Relaxed structures from a DFT study of gaseous Se(NH2)(NEtMe); name: amido(ethylmethylamido)selenium

They can include metastable forms and fragments. An ion may have rearranged or come apart. Learned potentials proposed many of the starting structures.

The neutral form of Se(NH2)(NEtMe) (3 C, 10 H, 2 N and 1 Se atoms, singlet), relaxed in ωB97X-D3(BJ):
16
pbc="F F F"
Se 0.546 -0.171 -1.742
N -1.043 0.714 -2.038
H -0.915 1.701 -2.215
H -1.598 0.289 -2.767
C 1.491 1.11 1.114
C 0.223 0.278 0.993
N 0.311 -0.764 -0.036
C -0.756 -1.752 0.091
H 2.362 0.463 1.299
H 1.399 1.821 1.95
H 1.685 1.685 0.197
H 0.04 -0.243 1.948
H -0.657 0.929 0.816
H -1.761 -1.307 -0.036
H -0.621 -2.538 -0.665
H -0.706 -2.214 1.091

The cation of Se(NH2)(NEtMe) (3 C, 10 H, 2 N and 1 Se atoms, charge +1, doublet), relaxed in ωB97X-D3(BJ):
16
pbc="F F F"
Se 0.984 -0.124 -1.732
N -0.384 -0.104 -2.868
H -0.56 0.793 -3.306
H -0.395 -0.877 -3.523
C 0.757 0.855 1.912
C 0.972 -0.357 1.011
N 0.111 -0.333 -0.178
C -1.331 -0.393 -0.029
H 0.937 1.792 1.364
H 1.469 0.805 2.75
H -0.256 0.875 2.337
H 0.755 -1.299 1.543
H 2.018 -0.41 0.667
H -1.574 -1.211 0.667
H -1.7 0.557 0.389
H -1.802 -0.567 -1.003

The anion of Se(NH2)(NEtMe) (3 C, 10 H, 2 N and 1 Se atoms, charge -1, doublet), relaxed in ωB97X-D3(BJ):
16
pbc="F F F"
Se -0.938 1.174 -2.603
N -2.034 1.261 -1.005
H -2.077 2.247 -0.765
H -2.974 1.031 -1.311
C 2.059 0.432 1.271
C 0.778 0.024 0.552
N 0.642 -1.405 0.463
C -0.56 -1.765 -0.238
H 2.081 0.034 2.3
H 2.149 1.53 1.32
H 2.942 0.04 0.74
H -0.116 0.453 1.051
H 0.728 0.458 -0.472
H -0.566 -1.318 -1.256
H -0.658 -2.861 -0.301
H -1.456 -1.336 0.253
